Relaxed structures from a DFT study of a free-standing (010) film of 6 cation layers cut from antipolar orthorhombic (Pbca) HfO2; indexed on a 10.0 × 5.2 × 5.0 Å cell, at -3% biaxial strain, bare

They can include metastable forms, forms that only their symmetry keeps from distorting, and reference structures, such as a clean host or a free molecule. Many lattices were held, and may come from another functional. Learned potentials proposed many of the starting structures, and made any amorphous part.

A bulk crystal (HfO2), relaxed in r2SCAN+rVV10 with the lattice of the film's plane held:
{"group": "Pbca", "cell": {"a": 4.89, "b": 9.677, "c": 5.33}, "sites": [["Hf", "8c", 0.2426, 0.1141, 0.5368], ["O", "8c", 0.0031, 0.0274, 0.2365], ["O", "8c", 0.1511, 0.7037, 0.8831]]}

A film (24 Hf and 48 O atoms), relaxed in r2SCAN+rVV10:
72
Lattice="4.8903 0 0 0 9.6771 0 0 0 29.6" pbc="T T F"
O 2.513 4.852 6.988
O 2.522 9.593 6.991
O 0.441 2.559 7.273
O 0.279 7.241 7.263
Hf 3.764 3.66 7.925
Hf 3.756 8.454 8.003
Hf 1.457 1.117 8.204
Hf 1.37 5.914 8.235
O 3.144 2.049 8.786
O 2.944 6.925 8.916
O 0.003 4.661 9.228
O 0.122 9.508 9.167
O 2.444 4.539 9.633
O 2.591 9.441 9.621
O 0.932 1.946 10.119
O 0.601 6.884 10.139
Hf 3.851 1.131 10.576
Hf 3.684 5.902 10.635
Hf 1.157 3.719 11.01
Hf 1.362 8.536 10.963
O 3.886 2.966 11.375
O 3.149 7.631 11.515
O 0.101 0.18 11.996
O 2.425 5.127 12.136
O 2.563 0.325 12.202
O 4.884 5.073 12.181
O 1.62 2.868 12.823
O 0.768 7.701 12.87
Hf 3.602 3.726 13.288
Hf 3.743 8.566 13.272
Hf 1.234 1.078 13.647
Hf 1.261 5.945 13.679
O 4.148 1.934 14.029
O 3.197 6.82 14.143
O 0.002 4.577 14.727
O 2.474 9.394 14.727
O 2.451 4.556 14.874
O 0.032 9.416 14.874
O 1.727 1.982 15.458
O 0.777 6.773 15.572
Hf 3.665 1.107 15.922
Hf 3.69 5.916 15.954
Hf 1.182 3.728 16.329
Hf 1.323 8.564 16.313
O 4.157 2.863 16.732
O 3.307 7.707 16.778
O 0.042 0.234 17.42
O 2.361 5.164 17.399
O 2.502 0.289 17.465
O 4.824 5.019 17.606
O 1.777 2.793 18.086
O 1.042 7.805 18.226
Hf 3.563 3.698 18.638
Hf 3.768 8.558 18.591
Hf 1.242 1.063 18.965
Hf 1.074 5.97 19.025
O 4.324 2.046 19.461
O 3.995 6.786 19.482
O 2.334 4.603 19.981
O 2.481 9.378 19.968
O 4.803 4.67 20.435
O 0.032 9.5 20.374
O 1.98 2.087 20.684
O 1.782 6.888 20.815
Hf 3.555 1.076 21.365
Hf 3.468 5.956 21.397
Hf 1.17 3.616 21.599
Hf 1.16 8.499 21.676
O 4.646 2.403 22.337
O 4.485 7.396 22.33
O 2.413 0.013 22.612
O 2.403 4.755 22.609

A film (24 Hf and 48 O atoms), relaxed in r2SCAN+rVV10:
72
Lattice="4.8903 0 0 0 9.6771 0 0 0 29.6" pbc="T T F"
O 2.554 0.062 7.001
O 4.726 4.902 7.001
O 1.929 2.864 7.393
O 0.462 7.7 7.394
Hf 3.611 3.693 8.042
Hf 3.672 8.533 8.043
Hf 1.431 1.166 8.253
Hf 0.961 6.003 8.254
O 4.33 1.926 8.598
O 2.951 6.769 8.605
O 2.342 4.625 9.472
O 4.8 4.583 9.53
O 2.485 9.418 9.533
O 0.054 9.463 9.471
O 1.851 2.046 10.095
O 0.543 6.883 10.101
Hf 3.697 1.091 10.577
Hf 3.588 5.928 10.58
Hf 1.155 3.741 10.978
Hf 1.241 8.577 10.98
O 4.172 2.849 11.418
O 3.112 7.68 11.434
O 0.022 0.249 12.038
O 2.369 5.099 12.045
O 2.475 0.284 12.196
O 4.81 5.124 12.206
O 1.692 2.861 12.815
O 0.707 7.701 12.838
Hf 3.601 3.726 13.255
Hf 3.685 8.566 13.259
Hf 1.186 1.104 13.647
Hf 1.207 5.939 13.664
O 4.143 1.968 14.059
O 3.143 6.813 14.102
O 4.856 4.575 14.73
O 2.425 9.406 14.712
O 2.415 4.561 14.846
O 4.87 9.413 14.864
O 1.695 1.984 15.467
O 0.727 6.783 15.536
Hf 3.623 1.111 15.919
Hf 3.644 5.917 15.933
Hf 1.146 3.732 16.317
Hf 1.276 8.571 16.298
O 4.123 2.863 16.735
O 3.26 7.709 16.755
O 4.887 0.236 17.413
O 2.32 5.168 17.38
O 2.454 0.287 17.456
O 4.781 5.028 17.587
O 1.736 2.799 18.082
O 0.996 7.801 18.205
Hf 3.525 3.702 18.628
Hf 3.721 8.558 18.577
Hf 1.198 1.069 18.956
Hf 1.029 5.971 19.011
O 4.282 2.051 19.457
O 3.949 6.787 19.467
O 2.29 4.606 19.968
O 2.437 9.379 19.955
O 4.758 4.672 20.42
O 4.878 9.501 20.36
O 1.936 2.087 20.678
O 1.737 6.891 20.8
Hf 3.513 1.078 21.355
Hf 3.422 5.958 21.384
Hf 1.124 3.617 21.586
Hf 1.115 8.5 21.663
O 4.6 2.405 22.329
O 4.441 7.396 22.317
O 2.37 0.012 22.599
O 2.357 4.757 22.595

A film (24 Hf and 48 O atoms), relaxed in r2SCAN+rVV10:
72
Lattice="4.8903 0 0 0 9.6771 0 0 0 29.6" pbc="T T F"
O 2.579 0.071 7.012
O 4.748 4.91 7.012
O 1.952 2.872 7.406
O 0.485 7.71 7.406
Hf 3.633 3.702 8.055
Hf 3.695 8.541 8.055
Hf 1.455 1.174 8.265
Hf 0.983 6.012 8.265
O 4.354 1.937 8.614
O 2.974 6.775 8.612
O 2.362 4.634 9.483
O 4.821 4.589 9.544
O 2.508 9.428 9.544
O 0.077 9.472 9.482
O 1.876 2.055 10.109
O 0.563 6.893 10.108
Hf 3.721 1.099 10.59
Hf 3.608 5.938 10.59
Hf 1.178 3.747 10.991
Hf 1.261 8.586 10.991
O 4.197 2.854 11.439
O 3.132 7.692 11.439
O 0.046 0.263 12.053
O 2.392 5.101 12.053
O 2.498 0.293 12.213
O 4.831 5.132 12.213
O 1.717 2.869 12.837
O 0.721 7.707 12.837
Hf 3.627 3.737 13.27
Hf 3.702 8.575 13.27
Hf 1.212 1.11 13.667
Hf 1.227 5.948 13.667
O 4.174 1.982 14.093
O 3.156 6.82 14.093
O 4.889 4.577 14.739
O 2.441 9.416 14.739
O 2.444 4.577 14.861
O 4.886 9.416 14.861
O 1.729 1.982 15.507
O 0.71 6.82 15.507
Hf 3.657 1.11 15.933
Hf 3.672 5.948 15.933
Hf 1.182 3.737 16.33
Hf 1.257 8.575 16.33
O 4.163 2.869 16.763
O 3.166 7.707 16.763
O 0.052 0.293 17.387
O 2.386 5.132 17.386
O 2.491 0.263 17.546
O 4.837 5.101 17.547
O 1.751 2.853 18.161
O 0.687 7.692 18.161
Hf 3.623 3.747 18.608
Hf 3.706 8.586 18.609
Hf 1.276 1.099 19.01
Hf 1.163 5.938 19.01
O 4.321 2.054 19.491
O 3.008 6.893 19.492
O 2.376 4.589 20.056
O 4.807 4.634 20.117
O 0.063 9.428 20.056
O 2.523 9.472 20.117
O 1.909 1.936 20.986
O 0.529 6.775 20.988
Hf 3.9 1.174 21.335
Hf 3.429 6.012 21.335
Hf 1.189 3.702 21.545
Hf 1.25 8.541 21.545
O 4.397 2.872 22.194
O 2.931 7.71 22.194
O 0.134 0.071 22.588
O 2.304 4.909 22.588
